Relaxed structures: amorphous SiO2/HfO2 with an oxide layer of 75% C and 25% Ge

Each slab has the added oxide between SiO2 below and HfO2 above. Learned potentials melted, quenched and relaxed it. DFT then relaxed only its middle, for up to 12 steps.

A slab (C6Ge2Hf24O112Si24), relaxed in r2SCAN:
168
Lattice="10.5 0 0 0 10.5 0 0 0 30" pbc="T T F"
O 0.493 5.216 5.115
O 2.573 7.153 5.303
O 10.473 7.84 5.558
O 10.097 2.412 5.718
Si 1.056 6.641 5.74
O 5.292 7.533 5.822
O 3.752 9.564 5.855
O 7.954 8.522 5.968
Si 0.107 3.94 6.107
O 7.368 5.939 6.182
Si 3.743 7.962 6.155
O 5.491 1.182 6.321
Si 6.806 7.455 6.438
O 10.063 10.273 6.445
Si 9.496 8.738 6.51
O 2.925 1.389 6.593
Si 4.159 0.345 6.747
Si 9.605 1.288 6.826
O 1.523 3.655 6.811
O 8.011 1.134 6.855
O 6.892 3.44 6.975
O 9.396 4.462 7.044
Si 7.82 4.749 7.208
Si 6.64 1.864 7.252
O 1.114 6.364 7.332
Si 2.595 2.684 7.484
O 3.295 7.754 7.719
O 3.906 3.559 7.803
O 6.683 7.696 8.05
O 9.544 8.254 8.071
O 10.08 1.79 8.32
O 5.128 5.672 8.271
O 4.412 10.347 8.283
Si 2.109 6.927 8.464
O 7.615 5.301 8.726
O 6.284 1.548 8.818
O 2.072 2.208 8.92
Si 4.027 4.717 8.924
Si 6.416 6.373 8.934
O 0.827 10.107 8.991
Si 0.793 1.191 9.224
O 2.713 5.603 9.214
Si 5.248 0.502 9.486
O 1.333 7.809 9.537
Si 10.369 8.658 9.475
O 4.521 4.186 10.392
O 9.607 7.335 10.378
O 5.966 9.864 10.421
O 4.226 1.24 10.54
O 6.257 6.71 10.472
O 9.543 9.738 10.591
O 0.668 1.533 10.816
O 1.834 9.725 11.768
Si 9.608 6.987 11.916
Si 4.456 4.342 11.997
Si 6.593 6.542 12.028
O 3.127 7.385 11.953
Si 6.223 9.559 11.981
Si 1.121 0.688 12.08
Si 3.978 1.434 12.106
Si 9.226 9.794 12.166
O 0.547 6.212 12.326
O 8.168 6.234 12.309
O 2.958 4.862 12.448
O 7.63 10.197 12.43
O 6.062 8.052 12.518
O 4.666 2.806 12.599
O 5.606 5.351 12.565
Si 2.13 6.237 12.627
Ge 3.134 8.998 12.614
O 4.62 10.261 12.594
O 2.479 1.406 12.716
O 9.566 8.35 12.829
O 10.261 0.367 12.911
O 2.217 6.637 14.268
O 2.947 8.807 14.366
O 6.234 0.85 14.885
C 8.335 3.762 15.043
O 7.187 3.934 14.974
C 2.609 7.664 14.97
O 9.484 3.606 15.105
O 7.223 7.982 15.264
C 5.345 0.589 15.594
C 10.297 0.313 16.142
O 9.172 0.571 16.071
O 4.372 3.384 16.113
O 0.93 0.053 16.206
O 2.663 7.624 16.191
O 4.439 0.312 16.265
O 5.284 7.701 16.336
C 6.558 8.134 16.259
C 3.173 3.74 16.608
O 2.322 2.841 16.828
O 3.012 4.979 16.872
O 6.978 8.751 17.348
O 6.751 2.38 17.597
Ge 5.455 3.506 17.576
Hf 4.125 6.674 17.56
O 5.762 5.246 17.738
O 4.153 3.054 18.718
Hf 2.194 2.017 18.872
O 3.062 7.668 18.894
O 3.055 0.127 19.021
O 0.312 7.717 19.011
O 0.61 0.453 19.148
O 0.887 3.448 19.14
O 5.495 7.282 19.106
O 5.635 0.259 19.201
Hf 6.752 9.055 19.33
Hf 1.673 9.121 19.49
Hf 6.975 1.801 19.556
Hf 6.918 5.737 19.588
O 6.338 3.795 19.765
O 8.13 10.461 19.779
O 8.85 5.257 19.875
O 7.931 7.578 20.082
O 8.752 2.338 20.297
O 3.494 5.433 20.398
Hf 10.183 3.829 20.602
Hf 9.854 7.126 20.565
Hf 4.242 0.261 20.709
Hf 9.852 0.543 20.701
O 3.16 2.113 20.718
Hf 4.46 3.745 20.721
Hf 4.171 7.299 20.755
O 3.004 9.024 21.058
O 5.613 9.011 21.119
O 0.259 9.111 21.136
O 5.718 1.875 21.208
O 0.515 5.599 21.247
O 5.848 5.76 21.249
O 0.528 2.047 21.319
O 4.524 0.312 22.86
O 9.774 0.309 22.856
O 4.524 3.815 22.863
O 9.775 3.81 22.852
O 4.523 7.311 22.863
O 9.773 7.309 22.853
O 7.053 0.308 23.047
O 7.054 3.808 23.048
O 1.804 0.308 23.06
O 1.805 3.807 23.057
O 1.804 7.31 23.058
O 7.05 7.306 23.055
Hf 0.691 2.058 23.342
Hf 5.939 2.057 23.338
Hf 0.691 5.558 23.338
Hf 5.936 5.556 23.346
Hf 0.69 9.057 23.341
Hf 5.939 9.058 23.34
Hf 3.278 0.308 24.448
Hf 8.524 0.306 24.439
Hf 3.276 3.808 24.449
Hf 8.527 3.805 24.437
Hf 3.276 7.308 24.45
Hf 8.527 7.304 24.439
O 4.574 2.061 24.815
O 9.822 2.061 24.812
O 4.573 5.559 24.824
O 9.822 5.555 24.81
O 4.575 9.06 24.819
O 9.823 9.054 24.813
O 2.131 2.058 24.874
O 7.38 2.055 24.861
O 2.131 5.559 24.869
O 7.381 5.554 24.867
O 2.132 9.059 24.873
O 7.382 9.059 24.862

A slab (C6Ge2Hf24O112Si24), relaxed in r2SCAN:
168
Lattice="10.5 0 0 0 10.5 0 0 0 30" pbc="T T F"
O 1.396 0.926 5.234
O 4.021 1.155 5.276
O 2.792 8.955 5.281
O 6.609 2.054 5.429
O 0.823 3.657 5.539
Si 2.76 0.124 5.694
O 9.337 1.757 5.681
O 4.261 6.503 5.731
O 4.731 3.863 5.804
Si 0.438 2.083 5.924
Si 5.057 2.26 5.962
O 1.676 6.366 6.128
Si 2.963 7.455 6.112
O 9.622 5.495 6.341
Si 7.914 2.068 6.434
Si 0.707 5.04 6.478
Si 5.08 5.308 6.529
O 6.716 5.609 6.542
O 8.079 3.522 7.139
Si 8.201 5.135 7.111
O 2.84 0.066 7.313
O 0.707 1.94 7.506
O 7.493 1.018 7.625
O 5.08 1.998 7.575
O 3.342 8.028 7.589
O 5.368 9.921 7.888
O 1.086 4.467 7.99
O 4.499 5.243 8.058
Si 3.788 9.513 8.082
Si 6.01 0.874 8.304
O 8.447 5.785 8.568
Si 0.792 3.009 8.709
O 9.109 8.251 9.185
O 2.134 2.612 9.602
O 9.975 3.026 9.628
O 9.376 0.467 9.678
Si 4.287 5.428 9.653
O 3.584 9.51 9.672
Si 8.89 6.736 9.774
O 6.004 1.091 9.917
O 4.362 6.997 9.977
O 1.858 1.262 10.121
Si 9.529 9.447 10.201
O 2.898 4.878 10.341
O 5.485 4.667 10.446
Si 9.413 1.829 10.569
O 10.256 6.351 10.59
O 0.589 9.256 10.614
Si 4.187 8.412 10.696
O 7.697 6.661 10.868
O 7.98 2.228 11.137
O 5.672 8.825 11.146
Si 6.537 1.551 11.402
O 8.466 9.309 11.421
Si 1.499 1.469 11.748
O 3.012 8.345 11.81
O 10.393 1.675 11.854
Si 2.579 4.405 11.887
Si 1.529 9 11.922
Si 5.49 4.332 12.041
Si 6.964 9.202 12.044
O 5.692 2.718 12.144
O 2.254 2.82 12.222
Si 0.126 6.378 12.193
O 6.627 0.266 12.411
O 1.302 5.269 12.42
O 1.811 0.038 12.481
Si 7.66 6.467 12.489
O 4.006 4.676 12.655
O 0.683 7.837 12.698
O 6.621 5.243 12.786
O 9.193 6.126 12.957
O 7.124 7.922 13.072
O 10.448 3.817 14.876
O 0.588 9.354 15.145
O 7.044 3.204 15.319
O 7.529 10.348 15.303
O 4.56 1.445 15.443
C 10.067 2.832 15.38
C 3.407 1.495 15.524
O 2.249 1.533 15.58
O 9.7 1.837 15.857
Ge 5.366 7.853 15.981
C 6.287 3.537 16.121
O 1.231 6.408 16.057
O 6.777 6.675 16.116
C 1.262 9.367 16.08
C 8.212 9.999 16.164
C 1.536 5.422 16.551
O 5.486 3.877 16.901
O 1.903 4.407 16.998
O 1.974 9.372 17.001
O 8.946 9.643 16.997
O 5.738 8.933 17.296
O 8.729 4.942 17.453
Ge 7.623 6.265 17.577
O 8.004 7.605 18.67
O 6.59 5.63 18.886
O 0.308 2.819 18.975
O 3.729 2.835 19.048
O 0.232 0.05 19.119
O 3.662 0.105 19.055
O 7.229 2.978 19.078
O 3.696 5.319 19.128
O 0.284 8.081 19.062
O 3.63 8.098 19.05
O 0.365 5.308 19.17
Hf 5.304 9.394 19.212
O 7.257 10.386 19.179
Hf 9.17 3.964 19.254
Hf 5.399 3.984 19.443
Hf 9.084 9.29 19.431
Hf 2.023 4.028 19.482
Hf 1.967 9.255 19.463
O 5.635 7.863 20.541
Hf 0.242 1.44 20.587
Hf 3.739 1.435 20.6
Hf 7.245 1.435 20.565
Hf 0.248 6.713 20.591
Hf 3.764 6.708 20.562
Hf 7.266 6.693 20.608
O 9.018 2.532 20.772
O 8.875 5.278 20.85
O 1.981 2.58 20.889
O 5.488 2.564 20.881
O 1.986 7.819 20.91
O 8.968 7.882 20.933
O 5.427 0.068 21.007
O 1.996 0.039 21.057
O 9.013 0.052 21.064
O 2.029 5.307 21.079
O 5.507 5.301 21.07
O 0.233 1.194 22.714
O 3.742 1.194 22.716
O 7.232 1.195 22.717
O 0.237 6.446 22.714
O 3.74 6.443 22.715
O 7.234 6.445 22.715
O 0.237 3.914 22.903
O 3.739 3.913 22.905
O 7.241 3.915 22.907
O 0.233 9.166 22.918
O 3.736 9.165 22.915
O 7.231 9.164 22.916
Hf 1.988 5.028 23.192
Hf 5.489 5.031 23.192
Hf 8.988 5.029 23.194
Hf 1.984 10.276 23.198
Hf 5.484 10.281 23.204
Hf 8.981 10.278 23.201
Hf 0.235 2.442 24.297
Hf 3.737 2.442 24.299
Hf 7.237 2.443 24.301
Hf 0.233 7.688 24.304
Hf 3.735 7.689 24.303
Hf 7.231 7.689 24.305
O 1.985 1.143 24.671
O 5.485 1.146 24.68
O 8.982 1.143 24.673
O 1.986 3.584 24.717
O 5.487 3.589 24.718
O 8.989 3.587 24.723
O 1.984 6.389 24.67
O 5.486 6.391 24.674
O 8.985 6.391 24.672
O 1.984 8.832 24.726
O 5.482 8.836 24.733
O 8.981 8.833 24.728

A slab (C6Ge2Hf24O112Si24), relaxed in r2SCAN:
168
Lattice="10.5 0 0 0 10.5 0 0 0 30" pbc="T T F"
O 1.267 0.123 5.212
O 0.49 7.967 5.317
O 6.557 0.323 5.407
O 2.345 2.781 5.384
O 3.813 0.568 5.524
O 9.202 10.196 5.453
O 9.549 5.747 5.705
Si 2.338 1.19 5.842
O 5.148 8.707 5.813
Si 0.176 9.542 5.784
O 1.743 5.409 5.87
O 7.135 4.186 6.03
O 4.388 4.452 6.097
Si 0.481 6.482 6.103
O 7.004 6.656 6.126
Si 5.132 10.328 6.069
Si 2.765 4.144 6.239
Si 7.849 10.387 6.338
Si 8.097 5.47 6.406
Si 6.256 7.944 6.745
Si 5.749 4.013 6.921
O 7.51 8.94 7.008
O 1.971 1.234 7.425
O 0.181 9.492 7.399
O 5.652 2.505 7.475
O 7.8 0.941 7.599
O 5.297 0.058 7.695
O 0.517 6.892 7.677
O 2.685 3.723 7.81
O 8.501 5.274 7.981
O 5.387 7.601 8.075
Si 6.307 1.23 8.246
O 5.978 4.854 8.311
Si 0.326 8.301 8.467
Si 2.272 2.344 8.555
Si 7.353 5.219 9.125
O 9.506 8.252 9.408
O 1.608 8.642 9.398
O 1.048 2.835 9.493
O 3.329 1.649 9.57
Si 5.737 7.479 9.623
O 7.156 6.7 9.736
O 6.385 1.37 9.859
O 5.972 8.927 10.303
O 7.675 4.267 10.377
O 4.702 6.653 10.569
Si 1.322 3.429 10.978
Si 9.475 8.044 11.02
Si 1.681 8.876 11.004
Si 3.132 1.202 11.129
O 2.209 4.811 11.06
O 9.777 6.467 11.263
O 2.604 10.172 11.309
Si 6.149 1.379 11.486
O 10.384 3.806 11.562
O 2.221 7.509 11.649
O 0.167 9.014 11.585
O 4.563 1.418 11.813
O 2.064 2.232 11.796
O 8.136 8.455 11.783
Si 6.607 8.949 11.807
Si 7.297 4.205 11.976
O 6.636 0.007 12.221
O 6.893 2.644 12.178
Si 2.223 5.994 12.199
Si 5.048 6.424 12.162
O 6.054 5.178 12.307
Si 9.993 5.211 12.264
O 5.724 7.848 12.669
O 8.544 4.792 12.873
O 3.678 5.99 12.944
O 0.86 5.677 13.097
O 8.035 7.266 14.834
O 2.864 9.966 14.821
C 3.033 0.618 14.853
O 3.2 1.765 14.863
O 5.367 5.938 15.469
O 7.309 3.757 15.592
C 8.813 6.788 15.552
C 5.113 7.001 15.816
O 0.825 3.309 16.099
O 9.625 6.327 16.249
O 4.812 8.084 16.153
O 0.447 9.186 16.436
O 5.559 2.859 16.649
C 6.759 3.561 16.641
C 1.624 3.796 16.767
C 1.254 8.5 16.882
O 6.02 0.072 17.037
O 2.072 7.784 17.321
O 2.446 4.308 17.43
Ge 5.206 1.511 17.722
O 7.117 7.929 17.741
O 3.567 0.915 17.794
O 7.14 4.001 17.806
Ge 5.853 9.082 17.932
O 4.396 8.823 18.938
O 6.19 1.812 19.203
O 9.143 6.095 19.317
O 1.278 2.606 19.437
O 3.874 6 19.428
O 9.169 9.616 19.418
O 8.877 2.507 19.509
O 3.817 2.739 19.52
O 1.396 6.087 19.503
O 1.655 9.584 19.472
O 6.645 9.633 19.544
Hf 2.569 0.997 19.578
Hf 7.962 4.437 19.604
O 6.67 6.065 19.651
Hf 2.691 7.713 19.714
Hf 7.948 7.746 19.68
Hf 7.99 0.737 19.907
Hf 2.668 4.369 19.869
O 4.089 0.62 20.898
Hf 0.108 9.564 20.936
Hf 5.222 2.507 20.977
Hf 10.438 2.572 20.981
Hf 5.22 6.039 20.978
Hf 10.496 6.093 20.954
Hf 5.252 9.458 21.026
O 9.393 4.359 21.147
O 6.659 4.037 21.211
O 9.425 7.829 21.173
O 9.402 0.778 21.333
O 4.115 4.329 21.346
O 4.059 7.809 21.253
O 1.395 0.848 21.393
O 1.397 4.293 21.444
O 1.434 7.825 21.395
O 6.668 7.856 21.406
O 6.646 0.812 21.484
O 0.268 2.54 23.088
O 5.514 2.545 23.093
O 0.26 6.044 23.092
O 5.512 6.039 23.078
O 0.261 9.534 23.094
O 5.515 9.535 23.087
O 2.792 2.538 23.287
O 8.041 2.542 23.282
O 2.786 6.039 23.28
O 8.039 6.042 23.291
O 2.789 9.537 23.282
O 8.04 9.543 23.294
Hf 1.677 0.788 23.573
Hf 6.928 0.792 23.577
Hf 1.676 4.289 23.571
Hf 6.925 4.292 23.572
Hf 1.671 7.789 23.576
Hf 6.927 7.791 23.572
Hf 4.26 2.539 24.676
Hf 9.512 2.541 24.671
Hf 4.262 6.038 24.663
Hf 9.51 6.041 24.679
Hf 4.261 9.536 24.669
Hf 9.512 9.54 24.681
O 0.305 0.791 25.044
O 5.554 0.788 25.045
O 0.305 4.292 25.044
O 5.554 4.296 25.044
O 5.553 7.785 25.04
O 3.114 0.787 25.1
O 8.365 0.797 25.105
O 3.114 4.29 25.097
O 8.363 4.289 25.101
O 0.304 7.791 25.053
O 3.113 7.789 25.096
O 8.362 7.792 25.106

A slab (C6Ge2Hf24O112Si24), relaxed in r2SCAN:
168
Lattice="10.5 0 0 0 10.5 0 0 0 30" pbc="T T F"
O 7.506 3.908 5.109
O 5.923 6.235 5.299
O 10.264 2.8 5.387
Si 8.931 3.667 5.896
O 4.933 3.802 5.942
Si 6.281 4.722 5.87
O 3.517 6.931 5.928
O 5.306 8.948 5.941
O 1.143 0.468 6.017
O 2.437 2.69 6.023
O 4.754 1.205 6.235
O 9.44 5.187 6.205
Si 5.055 7.336 6.165
Si 0.943 2.064 6.302
O 1.452 8.335 6.423
Si 3.985 2.627 6.572
O 1.377 5.684 6.748
Si 2.263 7.018 6.931
Si 4.836 10.209 6.899
Si 1.723 9.815 7.002
O 8.547 2.899 7.278
O 3.308 9.922 7.327
O 6.855 5.044 7.36
Si 10.419 5.594 7.427
O 5.298 7.05 7.752
O 0.447 2.175 7.872
O 3.798 2.827 8.176
O 10.167 6.987 8.203
O 5.816 10.239 8.205
Si 6.586 6.3 8.344
O 7.691 7.498 8.409
O 1.031 9.946 8.424
Si 9.658 3 8.457
O 2.628 7.058 8.512
O 10.247 4.505 8.609
Si 9.073 7.535 9.253
O 3.843 9.174 9.638
Si 5.088 10.186 9.684
Si 3.77 2.53 9.78
O 8.879 2.503 9.762
O 6.562 5.546 9.766
O 9.549 8.962 9.787
Si 2.997 7.838 9.906
Si 0.556 9.547 9.898
O 4.592 1.173 10.014
O 2.252 2.323 10.311
O 8.884 6.578 10.545
O 1.572 8.403 10.511
O 0.419 0.427 10.701
O 4.485 3.608 10.785
O 3.944 6.941 10.912
Si 7.594 5.731 11.01
O 5.904 9.728 11.005
Si 1.119 1.741 11.316
Si 8.958 2.925 11.33
O 0.057 2.942 11.6
O 8.189 4.34 11.581
O 6.656 6.596 12.005
Si 5.024 6.775 12.154
O 8.289 1.801 12.255
Si 4.713 3.688 12.41
Si 5.351 9.801 12.559
O 1.663 1.214 12.722
O 4.654 5.291 12.798
O 4.037 0.208 12.881
O 6.044 2.866 12.894
O 4.994 8.233 12.955
O 9.571 8.775 13.09
O 3.539 2.889 13.178
O 6.553 0.122 13.284
Si 7.087 1.672 13.336
Si 3.052 1.365 13.497
O 1.803 6.471 13.545
C 8.772 8.627 13.912
C 2.083 5.693 14.333
O 0.012 2.927 14.661
O 7.735 1.865 14.822
O 7.991 8.449 14.756
O 2.668 1.242 15.066
O 2.344 4.92 15.138
O 5.059 6.701 15.53
O 5.282 1.236 15.551
C 0.103 3.261 15.74
O 1.963 8.134 15.672
O 9.985 6.404 16.224
C 1.155 8.747 16.235
Ge 6.848 1.451 16.298
O 7.704 6.031 16.291
C 8.839 6.222 16.286
Ge 3.775 1.211 16.423
C 5.428 7.332 16.418
O 0.131 3.643 16.845
O 0.294 9.349 16.793
O 7.244 10.473 17.116
O 3.543 10.173 17.18
O 6.856 2.886 17.295
O 3.797 2.674 17.382
O 5.772 7.946 17.353
O 1.861 5.27 18.815
O 8.863 5.301 18.824
O 1.769 8.079 18.823
O 8.907 8.103 18.769
Hf 3.442 3.876 18.915
Hf 7.258 3.926 18.909
O 5.338 4.912 18.87
Hf 7.323 9.468 18.852
O 1.682 0.089 19.002
O 9.03 0.097 18.986
O 1.693 2.79 18.987
O 8.987 2.806 18.971
Hf 3.375 9.413 19.005
O 5.354 10.169 19.104
Hf 0.101 3.969 19.308
Hf 0.091 9.207 19.296
O 3.867 7.625 20.029
O 6.849 7.649 20.052
O 6.855 2.428 20.23
O 3.82 2.414 20.277
Hf 1.909 6.61 20.301
Hf 8.752 6.665 20.297
Hf 5.357 6.307 20.409
Hf 5.359 1.091 20.497
Hf 1.811 1.417 20.461
Hf 8.865 1.417 20.452
O 0.069 7.714 20.651
O 0.087 2.535 20.835
O 7.16 5.188 20.843
O 7.209 10.447 20.843
O 0.127 5.244 20.852
O 3.541 5.182 20.851
O 3.505 10.433 20.874
O 0.093 10.483 20.945
O 1.85 1.111 22.542
O 5.351 1.115 22.542
O 8.851 1.11 22.543
O 1.849 6.359 22.526
O 5.346 6.363 22.525
O 8.852 6.359 22.529
O 1.85 3.829 22.726
O 5.351 3.834 22.729
O 8.854 3.829 22.724
O 1.849 9.084 22.733
O 5.351 9.088 22.736
O 8.849 9.084 22.733
Hf 0.102 4.946 23.008
Hf 3.6 4.945 23.007
Hf 7.103 4.946 23.005
Hf 0.1 10.198 23.024
Hf 3.6 10.198 23.024
Hf 7.101 10.2 23.026
Hf 1.85 2.361 24.124
Hf 5.352 2.364 24.123
Hf 8.852 2.364 24.123
Hf 1.849 7.605 24.115
Hf 5.349 7.606 24.115
Hf 8.849 7.607 24.116
O 0.103 1.064 24.5
O 3.601 1.064 24.499
O 7.101 1.066 24.501
O 0.1 3.508 24.542
O 3.599 3.507 24.54
O 7.104 3.508 24.538
O 0.103 6.31 24.484
O 3.598 6.309 24.483
O 7.098 6.311 24.479
O 3.598 8.75 24.544
O 0.098 8.752 24.546
O 7.1 8.752 24.548

A slab (C6Ge2Hf24O112Si24), relaxed in r2SCAN:
168
Lattice="10.5 0 0 0 10.5 0 0 0 30" pbc="T T F"
O 0.204 5.249 5.209
O 2.096 7.242 5.343
O 9.776 2.42 5.464
O 7.37 8.236 5.548
O 7.091 1.838 5.61
O 10 7.893 5.565
O 4.869 7.239 5.679
O 8.949 10.359 5.673
Si 0.604 6.722 5.83
Si 10.411 3.842 6.046
Si 8.625 1.405 6.096
Si 8.78 8.806 6.146
O 4.255 3.054 6.215
Si 3.409 7.758 6.187
O 3.461 9.398 6.212
Si 6.324 7.329 6.4
Si 5.748 2.313 6.497
O 1.421 3.504 6.629
O 7.015 5.874 6.59
O 5.224 0.851 7.019
O 9.135 4.276 6.959
Si 2.862 2.906 7.136
Si 3.783 0.12 7.243
O 2.651 1.291 7.205
O 6.499 3.457 7.369
Si 7.624 4.631 7.413
O 0.657 6.54 7.447
O 8.755 1.414 7.739
O 3.221 7.095 7.666
O 8.639 8.682 7.795
O 6.136 8.044 7.864
Si 1.826 6.92 8.489
O 3.176 3.6 8.594
O 3.758 9.966 8.704
Si 7.291 8.768 8.754
O 7.843 4.937 8.977
O 7.026 10.352 9.002
Si 8.013 1.138 9.151
O 1.712 5.613 9.417
O 7.038 2.369 9.543
O 2.09 8.168 9.466
Si 2.842 4.578 9.839
Si 3.315 9.121 10.019
Si 7.443 3.821 10.13
O 4.154 5.495 10.218
O 7.285 8.017 10.165
O 9.178 1.13 10.283
O 4.738 8.63 10.692
O 8.648 3.577 11.14
O 6.199 4.202 11.101
O 0.078 8.076 11.12
O 2.441 3.924 11.235
Si 6.17 8.174 11.348
O 2.461 9.693 11.287
Si 5.192 5.366 11.406
Si 9.391 2.182 11.531
O 5.058 0.959 11.623
O 0.375 2.723 11.77
O 5.856 6.68 11.929
Si 1.093 9.101 11.964
O 0.45 5.482 12.199
Si 1.193 4.012 12.307
Si 0.01 7.036 12.429
O 0.334 10.391 12.519
O 6.911 8.922 12.554
C 5.479 1.165 12.693
O 4.292 4.842 12.846
O 8.838 1.478 12.868
O 9.037 7.234 13.076
O 1.25 7.923 13.141
Si 9.791 0.396 13.673
Si 7.993 8.361 13.736
O 5.894 1.388 13.751
O 1.719 3.739 13.795
O 8.856 4.319 13.861
C 4.116 5.045 14.01
C 7.718 4.331 14.056
O 8.878 9.665 14.146
O 6.565 4.323 14.224
O 4.145 8.016 14.318
C 3.726 9.096 14.416
O 3.281 10.166 14.458
O 0.136 1.131 14.811
O 7.171 7.724 14.905
O 3.91 5.213 15.109
Hf 1.125 2.731 15.47
O 10.342 4.273 16.022
O 0.241 7.896 16.07
O 2.616 2.55 16.564
C 0.748 8.749 16.647
O 5.486 9.585 16.58
O 5.773 2.114 16.697
C 9.599 3.572 16.808
O 6.146 5.81 16.822
O 8.387 3.745 16.949
Hf 6.535 7.812 16.882
O 1.321 9.658 17.128
O 10.268 2.542 17.322
Ge 5.311 0.595 17.434
Hf 6.295 3.967 17.461
O 8.178 8.525 17.543
O 3.761 0.667 18.326
O 4.593 3.901 18.515
Hf 2.902 2.678 18.62
O 9.124 0.373 18.701
O 1.902 4.369 18.738
O 6.295 0.554 18.942
O 1.009 7.731 18.973
O 6.155 7.991 18.959
Ge 10.133 1.665 19.072
O 3.454 7.916 19.056
O 1.344 1.253 19.185
O 7.031 4.121 19.261
Hf 7.722 9.486 19.258
Hf 2.237 9.546 19.402
Hf 2.345 6.151 19.473
O 9.589 2.926 20.077
O 9.317 5.944 20.26
O 3.869 2.461 20.48
Hf 5.269 4.195 20.537
O 4.125 5.926 20.474
Hf 4.945 7.941 20.509
O 8.885 8.845 20.605
Hf 5.148 0.833 20.667
Hf 10.354 7.623 20.665
O 3.837 9.747 20.654
Hf 8.404 4.396 20.768
O 1.228 9.294 21.03
O 1.377 6.136 21.119
O 6.341 9.527 21.057
O 6.429 2.485 21.152
O 6.663 5.622 21.178
O 5.212 0.689 22.742
O 10.464 0.69 22.741
O 5.212 4.189 22.744
O 10.463 4.188 22.738
O 5.213 7.688 22.74
O 10.462 7.695 22.74
O 2.491 0.693 22.935
O 7.741 0.687 22.941
O 2.491 4.192 22.937
O 7.739 4.186 22.937
O 2.49 7.694 22.932
O 7.74 7.69 22.939
Hf 1.377 2.442 23.223
Hf 6.625 2.436 23.227
Hf 1.377 5.944 23.221
Hf 6.626 5.938 23.226
Hf 1.374 9.444 23.221
Hf 6.626 9.439 23.226
Hf 3.96 0.69 24.327
Hf 9.214 0.688 24.329
Hf 3.962 4.191 24.328
Hf 9.213 4.188 24.324
Hf 3.96 7.692 24.324
Hf 9.213 7.691 24.326
O 0.008 2.442 24.697
O 5.257 2.439 24.7
O 0.009 5.943 24.694
O 2.817 5.944 24.747
O 5.259 5.943 24.7
O 8.068 5.938 24.749
O 0.004 9.444 24.696
O 5.251 9.439 24.694
O 2.815 2.443 24.752
O 8.066 2.439 24.754
O 2.81 9.443 24.751
O 8.062 9.439 24.759
